Relaxed structures from a DFT study of interstitial Cu at the Ga core of the 90° Shockley partial in GaAs (F-43m)

They can include metastable forms and reference structures, such as a clean host or a free molecule. Learned potentials proposed many of the starting structures, and made any amorphous part.

The defect in the dipole's cell (As288CuGa288, net moment 1 μB), relaxed in r2SCAN:
577
Lattice="19.6274 -19.6999 0.0151 21.968 19.6999 -0.0305 0 0 16.0337" pbc="T T T"
As 20.428 -16.827 0.022
Ga 22.715 -15.996 0.021
As 15.678 -13.538 0.02
As 22.619 -13.541 0.013
Ga 17.996 -12.713 0.019
Ga 24.898 -12.681 0.006
As 10.982 -10.262 0.027
As 17.967 -10.251 0.011
Ga 20.286 -9.435 0.008
As 20.32 -6.976 0.003
Ga 8.583 -6.152 0.021
Ga 22.638 -6.154 -0.002
Ga 29.482 -6.226 0.01
As 29.515 -3.787 -0.007
As 36.202 -3.759 0.012
As 8.486 -3.697 0.026
Ga 3.804 -2.869 0.022
Ga 1.101 0.414 0.034
Ga 35.867 0.355 -0.015
As 35.439 2.815 0.017
As 21.149 2.874 -0.011
As 14.411 3.058 -0.002
Ga 23.483 3.705 -0.013
Ga 37.745 3.7 0.004
Ga 16.692 3.792 0.003
As 30.605 6.098 0.027
As 16.732 6.218 0.003
As 23.587 6.16 -0.006
Ga 32.944 6.945 0.009
Ga 19.025 7.015 -0.005
Ga 25.918 6.968 -0.001
As 12.136 9.423 -0.014
As 25.946 9.429 -0.001
As 19.03 9.456 0.001
Ga 14.433 10.226 0.023
Ga 28.271 10.245 0.012
Ga 21.328 10.274 -0.006
As 21.28 12.726 -0.006
As 28.236 12.708 -0.002
Ga 16.675 13.501 -0.001
Ga 23.582 13.544 -0.008
As 23.47 15.998 -0.014
Ga 18.831 16.811 -0.007
As 3.442 -0.418 0.088
Ga 7.817 0.435 0.062
Ga 30.598 3.609 0.073
As 14.398 12.66 0.062
Ga 31.8 -3.007 0.161
Ga 13.921 0.683 0.19
As 32.284 -0.657 0.563
Ga 11.49 0.593 1.434
As 12.246 -3.606 1.874
As 28.749 -0.481 1.942
As 34.679 -0.519 1.915
Ga 24.328 0.422 1.923
As 10.969 2.955 1.935
As 16.978 -16.822 2.028
Ga 19.278 -15.989 2.028
As 19.169 -13.535 2.02
As 26.047 -13.5 1.995
Ga 14.471 -12.753 2.026
Ga 21.472 -12.716 2.016
As 14.467 -10.268 2.015
As 21.436 -10.261 2.009
As 28.309 -10.253 1.99
Ga 30.619 -9.494 2.001
Ga 9.817 -9.405 2.035
Ga 16.799 -9.435 2.017
Ga 23.737 -9.435 2.008
As 30.608 -7.072 2
As 16.839 -6.964 2.017
As 23.762 -6.984 2.002
As 9.824 -6.913 2.022
Ga 19.176 -6.152 2.009
Ga 26.067 -6.181 1.996
Ga 12.177 -6.088 1.953
As 5.018 -3.675 2.034
As 19.303 -3.691 2.009
As 26.154 -3.727 1.991
Ga 21.642 -2.858 1.994
Ga 28.456 -2.938 1.996
Ga 35.101 -2.916 2.027
Ga 14.672 -2.809 1.965
As 15.146 -0.374 2.015
As 21.968 -0.41 1.975
Ga 17.466 0.43 1.997
Ga 39.275 0.421 1.994
As 4.238 2.873 2.008
As 17.732 2.882 2.004
As 24.643 2.869 1.98
Ga 34.17 3.55 2.028
Ga 20.038 3.707 1.999
Ga 27.019 3.66 1.988
Ga 6.487 3.763 1.977
Ga 13.23 3.828 1.976
As 27.093 6.132 1.996
As 34.105 6.06 2.006
As 13.275 6.245 2.005
As 20.136 6.162 1.999
Ga 29.443 6.933 2.038
Ga 8.704 7.02 1.957
Ga 15.582 6.999 2.008
Ga 22.445 6.99 1.999
As 15.582 9.432 2.022
As 22.475 9.448 2.001
As 29.463 9.422 2.016
Ga 17.872 10.257 2.006
Ga 24.79 10.269 2.002
As 17.826 12.702 2.006
As 24.758 12.73 2
Ga 20.113 13.532 1.999
Ga 27.075 13.562 2.006
As 19.999 15.981 1.992
Ga 22.278 16.816 1.989
As 21.964 19.273 1.996
Ga 32.887 -6.256 2.102
Ga 7.336 -2.804 2.068
Ga 4.631 0.424 2.078
As 31.717 2.747 2.116
As 32.855 -3.83 2.185
As 7.014 -0.345 2.213
Ga 31.021 0.36 2.358
As 11.794 -0.396 3.676
Ga 11.173 -2.791 3.92
Ga 27.632 0.398 3.901
Ga 35.824 0.402 3.893
As 20.438 -16.824 4.03
Ga 22.727 -15.994 4.031
As 15.685 -13.54 4.026
As 22.619 -13.544 4.021
Ga 18.002 -12.715 4.023
Ga 24.908 -12.719 4.015
As 10.983 -10.27 4.032
As 17.973 -10.255 4.017
As 24.865 -10.274 4.009
Ga 27.16 -9.476 3.999
Ga 13.306 -9.401 4.012
Ga 20.29 -9.439 4.014
As 20.325 -6.982 4.008
As 27.158 -7.045 4.001
As 13.325 -6.911 3.991
Ga 29.466 -6.327 4.001
Ga 22.638 -6.155 4.005
Ga 15.677 -6.106 4.013
Ga 8.669 -6.015 4.031
As 29.463 -3.916 3.983
As 22.753 -3.7 3.998
As 36.234 -3.749 4.025
As 15.772 -3.633 4.017
As 8.688 -3.503 4.036
Ga 3.778 -2.88 4.027
Ga 25.069 -2.882 3.992
Ga 18.157 -2.844 4.007
As 3.44 -0.425 4.03
As 18.494 -0.398 4.043
As 25.334 -0.429 3.97
As 38.179 -0.426 3.993
Ga 1.123 0.42 4.011
Ga 14.079 0.429 4.048
Ga 20.855 0.425 4.001
As 28.153 2.82 4.016
As 35.44 2.847 4.022
As 14.299 2.89 3.965
As 21.162 2.875 3.998
As 7.574 3.003 4.001
Ga 16.598 3.701 4.001
Ga 23.497 3.702 3.989
Ga 37.757 3.702 3.998
Ga 9.85 3.824 3.963
As 9.85 6.248 3.955
As 16.689 6.151 4.009
As 23.602 6.164 3.997
Ga 32.945 6.934 4.013
Ga 12.143 7.031 4.006
Ga 18.99 6.974 4.002
Ga 25.933 6.984 3.997
As 19.012 9.424 4.004
As 12.134 9.454 4.007
As 25.972 9.455 4.001
Ga 14.441 10.217 4.031
Ga 21.311 10.256 4.004
Ga 28.303 10.294 4.01
As 21.269 12.709 4.003
As 28.303 12.78 4.003
Ga 16.687 13.508 4.017
Ga 23.57 13.532 4.001
As 23.452 15.985 3.996
Ga 18.859 16.822 4
Ga 30.585 3.589 4.111
As 30.602 6.082 4.066
As 14.42 12.644 4.062
Ga 31.679 -3.037 4.196
Ga 8.064 0.614 4.287
As 31.173 -0.634 4.707
Ga 10.301 0.604 5.322
As 28.871 -0.622 5.74
As 34.825 -0.462 5.929
As 10.95 2.919 5.919
As 16.971 -16.823 6.038
Ga 19.276 -15.993 6.037
As 19.166 -13.537 6.031
As 26.046 -13.502 6.032
Ga 14.511 -12.707 6.027
Ga 21.472 -12.72 6.028
As 21.433 -10.264 6.021
As 28.312 -10.255 6.005
As 14.487 -10.238 6.013
Ga 30.613 -9.474 6.027
Ga 9.818 -9.402 6.033
Ga 16.814 -9.421 6.017
Ga 23.734 -9.442 6.013
As 16.849 -6.958 6.006
As 23.756 -6.993 6.01
As 30.606 -7.047 6.029
As 9.826 -6.908 6.033
Ga 26.063 -6.205 6.008
Ga 12.172 -6.063 6.011
Ga 19.183 -6.149 6.009
As 26.132 -3.758 6.002
As 4.996 -3.702 6.022
As 19.308 -3.692 6
As 12.227 -3.572 6.011
Ga 28.433 -3.022 5.967
Ga 21.645 -2.862 6.001
Ga 35.087 -2.925 6.016
Ga 7.299 -2.814 6.023
Ga 14.639 -2.783 6.049
As 21.965 -0.414 6
Ga 24.287 0.437 5.985
Ga 39.312 0.425 5.983
As 4.232 2.877 6.024
As 17.705 2.871 6.008
As 24.625 2.881 6
Ga 13.237 3.728 5.978
Ga 20.024 3.695 5.998
Ga 26.985 3.695 5.99
Ga 34.25 3.686 6.041
Ga 6.492 3.76 6.029
As 34.158 6.15 6.019
As 13.263 6.173 5.991
As 20.128 6.154 6.005
As 27.082 6.157 6.008
Ga 8.709 7.01 5.976
Ga 15.562 6.973 6.014
Ga 22.442 6.979 6
Ga 29.428 6.963 6.04
As 15.576 9.412 6.03
As 22.471 9.436 6.006
As 29.459 9.443 6.021
Ga 17.871 10.234 6.01
Ga 24.786 10.255 6.005
As 17.837 12.677 6.008
As 24.75 12.714 6.003
Ga 20.118 13.53 6.01
Ga 27.065 13.543 6.002
As 20.011 15.983 6.005
Ga 22.292 16.823 6.006
As 22.019 19.285 6.005
Ga 32.902 -6.274 6.079
As 32.871 -3.843 6.142
As 6.751 -0.401 6.094
Ga 4.469 0.415 6.064
Ga 17.336 0.427 6.059
As 31.921 2.815 6.133
As 14.945 -0.333 6.184
Ga 32.58 0.429 6.404
As 10.194 -0.399 7.622
Ga 10.809 -2.787 7.916
As 25.494 -0.421 7.919
Ga 27.892 0.414 7.864
Ga 35.931 0.381 7.91
Ga 9.875 3.773 7.934
As 20.438 -16.824 8.045
Ga 22.725 -15.993 8.04
As 15.682 -13.533 8.037
As 22.628 -13.537 8.033
Ga 18.001 -12.708 8.035
Ga 24.909 -12.677 8.024
As 10.981 -10.255 8.042
As 17.968 -10.246 8.027
As 24.881 -10.236 8.02
Ga 13.314 -9.422 8.019
Ga 20.287 -9.432 8.023
Ga 27.187 -9.444 8.013
As 20.321 -6.972 8.018
As 27.204 -6.996 8.015
As 13.354 -6.947 7.993
Ga 22.639 -6.151 8.014
Ga 29.506 -6.198 8.026
Ga 8.592 -6.125 8.038
Ga 15.7 -6.139 8.016
As 36.225 -3.786 8.009
As 8.499 -3.667 8.038
As 15.827 -3.681 8.007
As 22.759 -3.691 8.007
As 29.563 -3.744 8.013
Ga 3.809 -2.871 8.043
Ga 18.187 -2.865 8.01
Ga 25.081 -2.863 7.996
As 18.534 -0.421 8.006
As 38.235 -0.434 7.992
Ga 20.854 0.427 7.992
As 35.45 2.823 8.032
As 7.634 2.88 8.006
As 21.148 2.875 8.006
As 28.191 2.853 7.969
As 14.372 3.006 8.005
Ga 23.481 3.709 8.002
Ga 37.76 3.708 8.02
Ga 16.654 3.762 8.011
As 30.606 6.1 8.04
As 9.849 6.203 7.97
As 16.717 6.195 8.017
As 23.587 6.164 8.01
Ga 12.144 6.989 7.992
Ga 19.012 7.001 8.011
Ga 25.919 6.973 8.014
Ga 32.943 6.953 8.02
As 12.136 9.416 8
As 19.025 9.446 8.018
As 25.949 9.435 8.015
Ga 14.433 10.215 8.035
Ga 21.324 10.266 8.012
Ga 28.275 10.255 8.026
As 21.281 12.719 8.014
As 28.245 12.72 8.014
Ga 16.688 13.475 8.008
Ga 23.584 13.54 8.012
As 23.475 15.994 8.01
Ga 18.849 16.802 8.008
As 3.463 -0.419 8.11
Ga 1.129 0.418 8.069
Ga 7.912 0.402 8.07
Ga 30.599 3.611 8.082
As 14.404 12.65 8.072
Ga 31.876 -3.014 8.203
Ga 13.904 0.623 8.263
As 32.436 -0.626 8.697
Ga 11.66 0.594 9.28
As 34.709 -0.609 9.784
As 12.24 -3.576 9.869
As 28.77 -0.474 9.932
Ga 24.331 0.425 9.935
As 10.997 2.91 9.902
As 16.984 -16.818 10.046
Ga 19.285 -15.985 10.046
As 19.17 -13.532 10.037
As 26.052 -13.507 10.014
Ga 14.471 -12.749 10.041
Ga 21.473 -12.713 10.032
As 14.466 -10.265 10.031
As 21.438 -10.258 10.025
As 28.313 -10.276 10.014
Ga 30.616 -9.505 10.014
Ga 9.818 -9.396 10.05
Ga 16.799 -9.434 10.033
Ga 23.739 -9.432 10.024
As 30.604 -7.081 10.016
As 16.838 -6.963 10.034
As 23.766 -6.98 10.017
As 9.827 -6.902 10.037
Ga 19.175 -6.151 10.025
Ga 26.072 -6.175 10.012
Ga 12.177 -6.06 9.962
As 19.302 -3.69 10.025
As 26.162 -3.719 10.002
Ga 35.103 -3.027 10.029
Ga 21.641 -2.856 10.008
Ga 28.467 -2.932 10.01
Ga 14.681 -2.806 9.991
As 21.975 -0.409 9.987
Ga 17.505 0.421 10.035
Ga 39.267 0.427 10.016
As 4.244 2.871 10.031
As 17.728 2.877 10.014
As 24.644 2.872 9.994
Ga 34.157 3.564 10.031
Ga 20.032 3.707 10.013
Ga 27.019 3.664 10.004
Ga 6.494 3.755 9.981
Ga 13.23 3.83 9.983
As 27.094 6.135 10.011
As 34.103 6.069 10.017
As 13.279 6.244 10.014
As 20.135 6.162 10.016
Ga 29.442 6.94 10.05
Ga 8.718 6.989 9.983
Ga 15.584 6.995 10.021
Ga 22.444 6.99 10.016
As 15.584 9.427 10.036
As 22.475 9.446 10.019
As 29.464 9.428 10.029
Ga 17.873 10.252 10.024
Ga 24.79 10.268 10.019
As 17.828 12.697 10.027
As 24.761 12.728 10.019
Ga 20.114 13.527 10.019
Ga 27.078 13.561 10.023
As 20 15.979 10.015
Ga 22.28 16.815 10.01
As 21.957 19.272 10.017
Ga 32.89 -6.301 10.119
As 5.023 -3.677 10.053
Ga 7.342 -2.809 10.086
As 15.214 -0.394 10.059
Ga 4.644 0.423 10.093
As 31.707 2.766 10.136
As 32.852 -3.875 10.228
As 7.024 -0.353 10.206
Ga 31.024 0.383 10.409
As 11.773 -0.381 11.614
Ga 11.185 -2.77 11.93
Ga 27.648 0.394 11.908
Ga 35.682 0.402 11.95
Ga 9.884 3.739 11.929
As 20.439 -16.825 12.048
Ga 22.726 -15.993 12.047
As 15.675 -13.547 12.041
As 22.617 -13.543 12.037
Ga 17.996 -12.72 12.039
Ga 24.906 -12.72 12.028
As 10.983 -10.268 12.046
As 17.968 -10.26 12.033
As 24.864 -10.276 12.025
Ga 27.161 -9.483 12.015
Ga 13.304 -9.395 12.026
Ga 20.286 -9.441 12.029
As 27.155 -7.051 12.016
As 20.323 -6.983 12.024
As 13.324 -6.904 12.001
Ga 29.464 -6.335 12.019
Ga 22.636 -6.154 12.019
Ga 15.679 -6.11 12.035
Ga 8.671 -6.016 12.049
As 29.453 -3.923 11.999
As 22.753 -3.699 12.009
As 15.777 -3.641 12.04
Ga 3.778 -2.883 12.044
Ga 25.069 -2.877 12.001
Ga 18.162 -2.846 12.027
As 3.432 -0.427 12.038
As 25.343 -0.425 11.978
As 38.072 -0.43 11.959
Ga 1.113 0.418 12.029
Ga 14.066 0.417 12.041
Ga 20.885 0.426 12.024
As 28.153 2.821 12.03
As 14.303 2.888 11.973
As 21.165 2.877 12.011
As 35.414 2.851 12.024
As 7.579 3.006 12.024
Ga 16.601 3.7 12.012
Ga 23.499 3.704 12.005
Ga 37.75 3.693 12.009
As 9.869 6.185 11.982
As 16.692 6.152 12.024
As 23.604 6.165 12.013
Ga 32.943 6.937 12.03
Ga 12.145 7.024 12.014
Ga 18.992 6.975 12.019
Ga 25.935 6.983 12.014
As 12.129 9.446 12.021
As 19.013 9.426 12.025
As 25.973 9.454 12.018
Ga 14.441 10.201 12.047
Ga 21.312 10.256 12.022
Ga 28.304 10.293 12.027
As 21.269 12.71 12.023
As 28.306 12.779 12.02
Ga 16.682 13.497 12.039
Ga 23.57 13.531 12.019
As 23.451 15.984 12.016
Ga 18.84 16.819 12.012
As 36.22 -3.755 12.064
As 8.697 -3.503 12.053
As 18.538 -0.403 12.069
Ga 30.574 3.61 12.132
As 30.597 6.096 12.08
As 14.418 12.626 12.086
Ga 31.667 -3.048 12.226
Ga 7.965 0.614 12.298
As 31.142 -0.642 12.699
Ga 10.219 0.53 13.238
As 28.855 -0.635 13.76
As 16.955 -16.827 14.05
Ga 19.265 -16 14.05
As 19.157 -13.543 14.046
As 26.043 -13.499 14.047
Ga 14.507 -12.71 14.045
Ga 21.463 -12.724 14.043
As 21.427 -10.269 14.036
As 28.311 -10.272 14.016
As 14.485 -10.24 14.027
Ga 30.61 -9.483 14.042
Ga 16.813 -9.426 14.035
Ga 23.728 -9.446 14.026
As 30.597 -7.059 14.047
As 16.851 -6.964 14.025
As 23.749 -6.997 14.024
As 9.828 -6.913 14.049
Ga 19.185 -6.152 14.027
Ga 26.054 -6.209 14.02
Ga 12.175 -6.066 14.025
As 26.115 -3.763 14.013
As 4.995 -3.707 14.039
As 19.313 -3.695 14.019
As 12.23 -3.573 14.024
Ga 28.415 -3.037 13.985
Ga 21.65 -2.863 14.018
Ga 7.304 -2.835 14.037
As 34.744 -0.462 13.998
As 21.983 -0.416 14.025
Ga 24.304 0.434 14.004
Ga 39.231 0.415 13.982
As 4.231 2.877 14.04
As 11.019 2.938 13.979
As 17.712 2.881 14.023
As 24.627 2.879 14.017
Ga 20.031 3.698 14.013
Ga 26.986 3.691 14.011
Ga 6.487 3.768 14.048
Ga 13.301 3.788 13.988
As 34.155 6.145 14.034
As 13.284 6.217 14.009
As 20.132 6.156 14.022
As 27.083 6.153 14.026
Ga 8.714 6.991 13.984
Ga 15.584 6.994 14.03
Ga 22.445 6.979 14.017
As 22.472 9.436 14.023
As 29.459 9.442 14.04
Ga 17.876 10.248 14.029
Ga 24.787 10.254 14.022
As 17.833 12.691 14.036
As 24.749 12.713 14.02
Ga 20.113 13.54 14.025
Ga 27.063 13.537 14.017
As 19.998 15.994 14.021
Ga 22.28 16.828 14.018
As 21.966 19.286 14
Ga 9.82 -9.406 14.051
Ga 32.892 -6.283 14.097
Ga 35.053 -2.919 14.052
Ga 14.643 -2.784 14.067
As 6.715 -0.419 14.116
Ga 4.439 0.414 14.076
Ga 17.362 0.436 14.061
As 31.899 2.83 14.141
Ga 34.233 3.678 14.065
Ga 29.428 6.963 14.062
As 15.584 9.427 14.052
As 32.847 -3.859 14.166
As 14.97 -0.329 14.169
Ga 32.463 0.431 14.425
Cu 11.813 0.897 15.06
As 10.065 -0.533 15.735
As 25.5 -0.426 15.944
Ga 27.899 0.406 15.894
As 24.87 -10.243 16.034
Ga 27.175 -9.453 16.02
Ga 13.315 -9.427 16.036
As 13.355 -6.952 16.009
As 27.183 -7.012 16.026
Ga 15.701 -6.142 16.033
As 15.829 -3.681 16.024
As 22.759 -3.694 16.026
Ga 10.82 -2.885 15.964
Ga 18.191 -2.865 16.027
Ga 25.08 -2.868 16.017
As 18.529 -0.419 16.022
As 38.195 -0.43 16.014
Ga 20.855 0.426 16.01
As 28.192 2.848 15.99
As 7.636 2.903 16.023
Ga 9.883 3.791 15.974
As 9.85 6.217 15.991
Ga 12.148 6.998 16.016
